Relaxed surfaces of Hf5IrAl2 (I4/mcm)

Miller indices refer to the conventional cell with roughly a = 10.8 Å, c = 5.4 Å. A slab's termination, or an adsorbate's site, needn't be the most stable one. Unless it was free, the lattice is the bulk crystal's, which may come from another functional.

A (411) slab (20 Al, 50 Hf and 10 Ir atoms, net moment 10.2 μB), relaxed in r2SCAN:
80
Lattice="11.1829 0 0 1.3268 12.0616 0 0 0 25.7227" pbc="T T F"
Hf 7.785 0.552 7.688
Ir 8.327 6.77 7.734
Hf 3.779 8.623 7.703
Al 11.558 9.598 7.749
Hf 5.786 5.823 8.024
Al 10.259 1.765 8.14
Al 2.949 1.776 8.168
Hf 8.529 4.226 8.179
Hf 5.996 11.196 8.169
Hf 0.826 4.012 8.268
Hf 8.699 9.551 8.417
Hf 2.567 11.554 8.493
Hf 5.825 2.513 8.585
Al 2.545 6.288 8.582
Ir 6.239 8.467 8.552
Hf 10.729 6.898 8.819
Ir 4.301 9.957 9.823
Hf 3.683 3.903 9.88
Hf 10.953 11.485 9.88
Al 6.532 0.169 10.066
Hf 1.725 8.781 10.216
Hf 7.965 6.912 10.306
Hf 0.711 2.007 10.471
Al 6.361 4.531 10.478
Al 10.104 4.58 10.526
Hf 4.586 7.174 10.509
Hf 8.462 2.218 10.649
Hf 3.524 0.477 10.727
Hf 1.597 5.274 11.032
Al 9.81 9.067 10.962
Hf 6.792 9.764 11.096
Ir 2.355 11.343 11.139
Hf 5.723 2.298 12.242
Hf 10.812 6.76 12.185
Ir 10.207 0.699 12.311
Al 2.661 3.024 12.409
Hf 4.021 9.772 12.647
Hf 9.019 11.627 12.635
Hf 7.969 4.851 12.846
Al 2.363 7.416 12.814
Al 6.204 7.516 12.909
Hf 11.782 10.081 12.877
Hf 10.731 3.305 13.088
Hf 4.546 5.16 13.076
Al 5.906 11.908 13.314
Ir 8.216 2.171 13.412
Hf 1.517 0.573 13.481
Hf 8.939 8.172 13.537
Ir 6.212 3.589 14.584
Hf 1.775 5.168 14.627
Hf 6.97 9.658 14.69
Al 9.94 5.866 14.761
Hf 3.716 2.394 14.996
Hf 9.961 0.653 15.073
Hf 3.981 7.758 15.214
Al 2.207 10.401 15.245
Al 9.646 10.352 15.197
Hf 6.53 0.864 15.251
Hf 11.785 8.021 15.416
Hf 6.843 6.151 15.507
Al 0.709 2.701 15.657
Hf 8.798 3.447 15.843
Hf 4.884 11.029 15.843
Ir 4.266 4.975 15.899
Hf 9.021 8.034 16.904
Hf 1.416 0.358 17.137
Al 6.022 8.644 17.14
Hf 6 3.378 17.23
Ir 2.328 6.465 17.171
Hf 11.051 5.381 17.305
Hf 11.221 10.706 17.544
Hf 7.741 10.92 17.454
Al 4.292 1.094 17.555
Al 8.164 1.106 17.583
Hf 2.571 3.737 17.554
Hf 2.782 9.109 17.699
Hf 10.638 2.318 18.034
Al 8.192 5.335 17.974
Hf 4.789 6.309 18.02
Ir 11.423 8.162 17.988

A (321) slab (16 Al, 40 Hf and 8 Ir atoms, net moment 7.7 μB), relaxed in r2SCAN:
64
Lattice="8.1408 0 0 3.6278 14.9083 0 0 0 24.5418" pbc="T T F"
Al 3.523 4.746 7.595
Ir 6.915 7.011 7.876
Al 2.11 0.319 7.981
Hf 8.273 9.336 7.953
Hf 8.54 14.602 8.01
Hf 1.116 3.201 8.11
Hf 6.326 11.974 8.063
Hf 9.358 6.26 8.449
Hf 3.379 10.396 8.495
Al 6.857 1.709 8.785
Hf 6.243 4.66 8.786
Ir 5.795 9.441 8.766
Hf 4.277 7.183 8.881
Al 9.089 12.112 8.935
Hf 4.051 2.082 8.955
Hf 3.551 13.656 9.017
Al 9.936 8.748 10.141
Ir 4.971 11.634 10.208
Hf 3.139 4.192 10.341
Hf 7.312 7.463 10.408
Hf 6.672 13.923 10.412
Hf 0.965 1.488 10.62
Al 8.478 4.559 10.622
Hf 7.507 10.558 10.832
Hf 9.634 14.878 10.998
Hf 4.467 9.067 11.302
Al 5.068 5.998 11.438
Hf 10.556 11.559 11.402
Hf 6.254 3.085 11.612
Hf 2.23 6.388 11.594
Ir 4.047 13.81 11.577
Al 3.622 1.833 11.815
Al 8.147 13.075 12.727
Hf 9.538 8.521 12.947
Hf 5.514 11.823 12.93
Ir 7.722 1.098 12.964
Hf 1.213 3.349 13.14
Al 6.7 8.91 13.104
Hf 7.302 5.841 13.239
Hf 2.134 0.031 13.544
Hf 4.262 4.35 13.71
Al 3.291 10.35 13.919
Hf 10.804 13.421 13.922
Hf 5.096 0.985 14.129
Hf 4.457 7.445 14.134
Hf 8.63 10.717 14.201
Ir 6.798 3.274 14.333
Al 1.832 6.161 14.4
Hf 8.218 1.252 15.525
Al 2.68 2.796 15.607
Hf 7.718 12.826 15.586
Hf 7.492 7.725 15.661
Ir 5.974 5.467 15.776
Hf 5.525 10.248 15.755
Al 4.912 13.199 15.757
Hf 8.39 4.512 16.047
Hf 2.411 8.648 16.093
Hf 10.653 11.707 16.432
Hf 3.229 0.307 16.532
Hf 5.443 2.935 16.479
Hf 3.496 5.572 16.589
Al 9.659 14.59 16.561
Ir 4.853 7.898 16.666
Al 8.245 10.163 16.947

A (110) slab (8 Al, 20 Hf and 4 Ir atoms, net moment 5.1 μB), relaxed in r2SCAN with the first 13 atoms held:
32
Lattice="5.4214 0 0 2.7107 7.6763 0 0 0 28.712" pbc="T T F"
Hf 5.421 1.026 11.895
Hf 5.421 6.65 11.895
Al 2.711 1.343 13.536
Hf 1.355 3.838 13.536
Hf 4.066 3.838 13.536
Al 2.711 6.333 13.536
Hf 5.421 1.026 15.176
Hf 5.421 6.65 15.176
Al 5.421 3.838 16.031
Hf 2.711 2.198 16.348
Hf 2.711 5.479 16.348
Ir 1.355 0 17.374
Ir 4.066 0 17.374
Hf 2.711 1.018 7.654
Hf 2.711 6.658 7.654
Al 2.711 3.838 8.17
Hf 5.421 2.25 8.759
Hf 5.421 5.427 8.759
Ir 1.355 0 9.61
Ir 4.066 0 9.61
Hf 2.711 2.249 10.724
Hf 2.711 5.427 10.724
Al 5.421 3.838 11.066
Hf 5.421 2.2 18.425
Hf 5.421 5.477 18.425
Al 2.711 3.838 18.67
Hf 2.711 1.03 19.611
Hf 2.711 6.647 19.611
Hf 4.129 3.838 21.038
Hf 6.714 3.838 21.038
Al 5.421 1.322 21.192
Al 5.421 6.354 21.192

A (101) slab (12 Al, 30 Hf and 6 Ir atoms, net moment 0.4 μB), relaxed in r2SCAN:
48
Lattice="8.1408 0 0 0.9026 8.0906 0 0 0 28.8107" pbc="T T F"
Hf 1.657 4.741 7.812
Al 6.207 0.802 8.167
Hf 7.034 6.072 8.289
Ir 2.295 2.312 8.394
Hf 4.775 3.253 8.408
Hf 1.707 7.882 8.512
Al 3.914 6.003 8.833
Hf 7.85 2.905 9.239
Hf 3.786 0.472 9.827
Al 8.645 5.419 10.438
Hf 2.776 3.613 10.667
Hf 5.818 5.236 10.677
Ir 1.291 1.211 10.75
Hf 6.943 0.04 10.954
Al 5.381 2.453 11.219
Hf 2.766 6.75 11.57
Hf 8.046 3.005 12.385
Al 5.429 7.213 12.735
Hf 2.99 1.545 12.999
Ir 0.456 0.43 13.206
Hf 4.985 4.435 13.206
Hf 8.077 6.121 13.394
Al 2.165 4.306 13.612
Hf 6.051 1.205 14.066
Hf 2.992 6.885 14.745
Al 6.878 3.785 15.198
Hf 0.967 1.969 15.417
Hf 4.058 3.656 15.605
Ir 8.588 7.661 15.605
Hf 6.054 6.546 15.811
Al 3.615 0.878 16.076
Hf 0.997 5.086 16.426
Hf 6.278 1.34 17.24
Al 3.662 5.637 17.592
Hf 2.101 8.051 17.856
Hf 3.225 2.855 18.134
Hf 6.267 4.477 18.143
Ir 7.753 6.879 18.061
Al 0.399 2.672 18.372
Hf 5.258 7.618 18.983
Hf 1.193 5.186 19.571
Al 5.129 2.088 19.977
Hf 7.336 0.208 20.298
Hf 4.269 4.837 20.402
Ir 6.748 5.779 20.416
Hf 2.009 2.019 20.522
Al 2.837 7.289 20.643
Hf 7.387 3.35 20.998

A (111) slab (20 Al, 50 Hf and 10 Ir atoms, net moment 4.3 μB), relaxed in r2SCAN:
80
Lattice="12.1343 0 0 -2.4222 11.8901 0 0 0 26.0709" pbc="T T F"
Al 5.19 6.861 7.879
Hf 0.449 6.626 8.285
Hf 10.598 4.264 8.353
Al 3.994 11.654 8.443
Hf 5.433 4.093 8.574
Ir 0.635 9.193 8.641
Hf 6.719 9.165 8.551
Hf -0.66 11.703 8.583
Hf 2.059 3.308 8.714
Ir 8.125 3.458 8.692
Hf 3.296 8.75 8.834
Al 4.099 1.537 8.95
Hf 9.134 1.059 8.982
Hf 7.909 6.171 9.145
Hf 10.138 8.752 9.133
Al 2.976 5.906 9.572
Al -0.324 2.015 9.7
Hf 1.993 11.017 10.384
Hf 6.536 1.741 10.455
Al 10.494 6.294 10.497
Hf 5.355 10.558 10.569
Hf 8.811 11.23 10.605
Hf 0.644 4.58 10.665
Ir 6.661 4.483 10.845
Hf 5.335 6.963 10.761
Ir -0.702 10.401 10.779
Hf 0.754 7.958 10.999
Hf 9.309 3.653 11.05
Al 7.585 8.656 11.107
Hf 2.009 1.286 11.275
Hf 4.005 3.771 11.334
Al 3.312 8.983 11.934
Al 8.856 0.936 11.972
Hf 10.146 8.62 12.476
Hf 8.09 6.193 12.568
Al 4.511 1.252 12.766
Hf 11.436 1.914 12.793
Hf 2.818 6.3 12.84
Hf -0.654 5.488 12.985
Ir -1.854 11.388 12.993
Ir 5.499 5.458 13.078
Hf 4.299 11.358 13.086
Hf 0.827 10.546 13.231
Hf 6.765 3.041 13.278
Al 1.556 3.704 13.305
Hf 7.689 10.653 13.503
Hf 5.633 8.226 13.595
Al 9.346 4.02 14.099
Al 0.333 7.863 14.137
Hf 2.063 1.185 14.737
Hf 4.059 3.67 14.796
Hf 8.893 1.303 15.021
Al 8.194 8.19 14.963
Hf 2.891 8.888 15.072
Ir 11.541 0.472 15.226
Ir 4.347 6.445 15.292
Hf -1.69 9.883 15.31
Hf 5.423 0.376 15.406
Hf 6.969 5.616 15.466
Hf 10.425 6.288 15.502
Hf -0.468 3.215 15.616
Al 5.285 10.552 15.574
Hf 1.652 5.829 15.686
Al 6.391 2.941 16.371
Al 0.669 10.94 16.499
Hf 5.642 8.094 16.938
Hf 7.87 10.675 16.926
Al 1.968 3.419 17.121
Hf 9.068 3.897 17.089
Hf 0.349 8.096 17.237
Ir 10.077 1.498 17.379
Hf 4.008 1.648 17.357
Ir 3.01 7.653 17.43
Hf 0.634 0.863 17.497
Hf 4.305 5.143 17.488
Hf 9.061 7.681 17.52
Al -0.349 5.192 17.628
Hf 7.603 0.692 17.718
Hf 3.196 10.22 17.786
Al -1.545 9.985 18.192

A (211) slab (12 Al, 30 Hf and 6 Ir atoms, net moment 2.5 μB), relaxed in r2SCAN:
48
Lattice="8.1408 0 0 -2.7078 10.8501 0 0 0 25.4348" pbc="T T F"
Hf 5.853 4.176 7.777
Hf 0.034 8.959 7.989
Hf 5.303 7.472 8.05
Ir -0.616 6.066 8.253
Hf 4.954 0.683 8.483
Al 2.152 1.258 8.587
Al 2.771 8.949 9.029
Hf 0.98 4.088 9.115
Al 3.527 5.612 9.152
Hf 5.357 10.419 9.263
Al 6.866 2.408 9.776
Hf 4.106 2.854 9.901
Ir -1.296 8.184 10
Hf 1.152 6.952 10.34
Hf 6.211 5.398 10.445
Hf 0.357 10.323 10.71
Hf 4.238 7.796 11.172
Hf 0.972 1.831 11.427
Hf 6.004 0.234 11.476
Hf 3.085 4.572 11.727
Ir -2.282 9.944 11.804
Al 0.346 4.845 12.157
Al 3.612 1.933 12.647
Hf -0.829 7.7 12.682
Hf 6.262 3.15 12.753
Al 1.821 8.918 12.788
Al 5.087 6.005 13.278
Ir 7.715 0.906 13.631
Hf 2.348 6.279 13.708
Hf 4.461 9.019 14.007
Hf -0.571 10.616 13.959
Hf 1.195 3.054 14.263
Hf 5.076 0.527 14.725
Hf -0.778 5.452 14.99
Hf 4.281 3.899 15.094
Ir 6.729 2.666 15.435
Hf 1.327 7.996 15.533
Al -1.433 8.442 15.658
Hf 0.076 0.431 16.172
Al 1.906 5.238 16.283
Hf 4.453 6.762 16.319
Al 2.662 1.902 16.406
Al 3.281 9.592 16.848
Hf 0.479 10.167 16.952
Ir 6.049 4.784 17.182
Hf 5.399 1.892 17.446
Hf 0.13 3.378 17.384
Hf -0.42 6.674 17.658

A (112) slab (20 Al, 50 Hf and 10 Ir atoms, net moment 8.6 μB), relaxed in r2SCAN:
80
Lattice="8.1408 0 0 0 15.3526 0 0 0 27.7801" pbc="T T F"
Ir 1.544 0.115 7.565
Al 5.263 0.908 7.892
Hf 7.354 14.329 8.025
Hf 6.842 8.651 8.385
Al 7.95 11.498 8.366
Hf 8.096 2.09 8.516
Hf 5.153 3.636 8.757
Hf 5.273 11.452 8.78
Hf 8.028 5.36 8.876
Hf 2.02 13.253 9.032
Al 2.164 3.834 9.296
Hf 1.874 9.908 9.362
Hf 2.967 1.114 9.549
Hf 2.951 6.634 9.794
Al 4.693 14.14 9.766
Ir 0.475 7.683 9.907
Al 4.523 9.044 10.138
Ir 0.502 15.33 10.098
Hf 6.083 1.101 10.694
Hf 5.98 6.594 10.731
Hf 7.175 13.166 10.89
Al 6.848 3.83 11.004
Hf 7.104 9.959 10.998
Hf 4.037 11.72 11.144
Hf 4.055 3.903 11.324
Hf 0.968 2.239 11.732
Al 1.268 11.525 11.727
Hf 0.991 5.426 11.795
Hf 2.144 14.31 12.022
Hf 2.107 8.731 12.109
Ir 7.679 7.668 12.591
Ir 7.728 15.327 12.628
Al 3.621 1.375 12.667
Al 3.601 6.337 12.704
Hf 5.19 14.354 13.144
Hf 5.17 8.714 13.153
Al 5.944 11.529 13.379
Hf 6.272 2.225 13.645
Hf 6.273 5.47 13.621
Hf 3.168 11.507 13.812
Hf 3.168 3.846 13.968
Hf 0.064 13.128 14.135
Hf 0.062 9.883 14.159
Al 0.392 3.823 14.401
Hf 1.146 0.998 14.636
Hf 1.166 6.638 14.628
Al 2.735 9.015 15.076
Al 2.715 13.977 15.113
Ir 6.748 0.026 15.152
Ir 6.797 7.684 15.189
Hf 4.228 6.622 15.671
Hf 4.191 1.042 15.758
Hf 5.345 9.926 15.985
Hf 5.367 13.114 16.048
Al 5.068 3.828 16.054
Hf 2.28 11.45 16.456
Hf 2.299 3.633 16.636
Hf 7.372 5.394 16.782
Al 7.628 11.523 16.776
Hf 7.301 2.186 16.89
Hf 0.355 8.759 17.049
Hf 0.252 14.251 17.086
Al 1.813 6.309 17.643
Ir 5.834 0.022 17.682
Ir 5.86 7.669 17.873
Al 1.643 1.213 18.014
Hf 3.385 8.718 17.987
Hf 3.369 14.238 18.232
Hf 4.462 5.445 18.418
Al 4.172 11.519 18.484
Hf 4.316 2.099 18.748
Hf 6.449 9.993 18.905
Hf 1.063 3.9 19
Hf 1.183 11.717 19.023
Hf 6.38 13.263 19.265
Al 6.527 3.855 19.414
Hf 7.635 6.701 19.395
Hf 7.122 1.024 19.755
Al 1.073 14.444 19.889
Ir 4.791 15.237 20.215

A (100) slab (8 Al, 20 Hf and 4 Ir atoms, net moment 5.7 μB), relaxed in r2SCAN:
32
Lattice="5.4214 0 0 0 10.8559 0 0 0 24.9873" pbc="T T F"
Hf 0 1.039 7.721
Hf 2.711 9.817 7.721
Al 0 3.774 8.065
Al 2.711 7.082 8.065
Hf 2.711 2.371 8.984
Hf 0 8.484 8.984
Ir 1.355 0 9.631
Ir 4.066 0 9.631
Hf 1.355 5.428 9.939
Hf 4.066 5.428 9.939
Hf 0 2.423 10.563
Hf 2.711 8.433 10.563
Al 2.711 3.631 11.631
Al 0 7.225 11.631
Hf 2.711 0.811 11.996
Hf 0 10.045 11.996
Hf 0 4.617 12.991
Hf 2.711 6.239 12.991
Al 0 1.797 13.356
Al 2.711 9.059 13.356
Hf 2.711 3.005 14.424
Hf 0 7.851 14.424
Hf 1.355 0 15.049
Hf 4.066 0 15.049
Ir 1.355 5.428 15.356
Ir 4.066 5.428 15.356
Hf 0 3.056 16.004
Hf 2.711 7.799 16.004
Al 2.711 1.654 16.922
Al 0 9.202 16.922
Hf 2.711 4.389 17.267
Hf 0 6.467 17.267
